Relaxed surfaces of ScCrC2 (Pmmn)

Miller indices refer to the conventional cell with roughly a = 3.2 Å, b = 9.0 Å, c = 5.6 Å. A slab's termination, or an adsorbate's site, needn't be the most stable one. Unless it was free, the lattice is the bulk crystal's, which may come from another functional.

A (010) slab (32 C, 16 Cr and 16 Sc atoms, net moment 16.5 μB), relaxed in r2SCAN:
64
Lattice="3.1181 0 0 0 10.9845 0 0 0 34.2573" pbc="T T F"
Sc 0.78 6.868 7.704
Sc 2.339 9.861 7.669
C 0.78 8.783 8.684
C 2.339 6.098 9.163
C 2.339 0.358 9.301
C 0.78 3.213 9.279
Cr 2.339 2.273 9.852
Cr 0.78 5.007 9.882
Cr 2.339 8.005 9.927
Cr 0.78 10.316 10.014
C 2.339 6.001 10.666
C 2.339 0.41 10.777
C 0.78 3.178 10.829
C 0.78 8.704 11.073
Sc 0.78 1.354 12.293
Sc 2.339 4.102 12.317
Sc 0.78 6.863 12.299
Sc 2.339 9.603 12.419
C 2.339 2.287 13.56
C 2.339 7.756 13.623
C 0.78 5.006 13.926
C 0.78 10.505 14.002
Cr 2.339 0.654 14.73
Cr 0.78 3.029 14.698
Cr 2.339 6.116 14.726
Cr 0.78 8.508 14.747
C 0.78 4.995 15.416
C 0.78 10.509 15.476
C 2.339 2.28 15.842
C 2.339 7.747 15.865
Sc 2.339 4.123 17.069
Sc 2.339 9.607 17.095
Sc 0.78 1.378 17.163
Sc 0.78 6.862 17.188
C 0.78 3.238 18.392
C 0.78 8.704 18.415
C 2.339 0.476 18.781
C 2.339 5.99 18.841
Cr 2.339 2.476 19.51
Cr 0.78 4.869 19.532
Cr 0.78 10.33 19.527
Cr 2.339 7.955 19.559
C 2.339 0.479 20.255
C 2.339 5.978 20.331
C 0.78 3.229 20.635
C 0.78 8.698 20.698
Sc 0.78 1.381 21.839
Sc 0.78 6.882 21.94
Sc 2.339 4.122 21.958
Sc 2.339 9.631 21.964
C 2.339 2.281 23.184
C 2.339 7.807 23.429
C 0.78 10.575 23.48
C 0.78 4.984 23.591
Cr 2.339 0.668 24.243
Cr 0.78 2.979 24.33
Cr 2.339 5.978 24.375
Cr 0.78 8.712 24.405
C 2.339 7.771 24.978
C 0.78 10.627 24.956
C 0.78 4.886 25.094
C 2.339 2.201 25.573
Sc 0.78 1.124 26.588
Sc 2.339 4.116 26.553
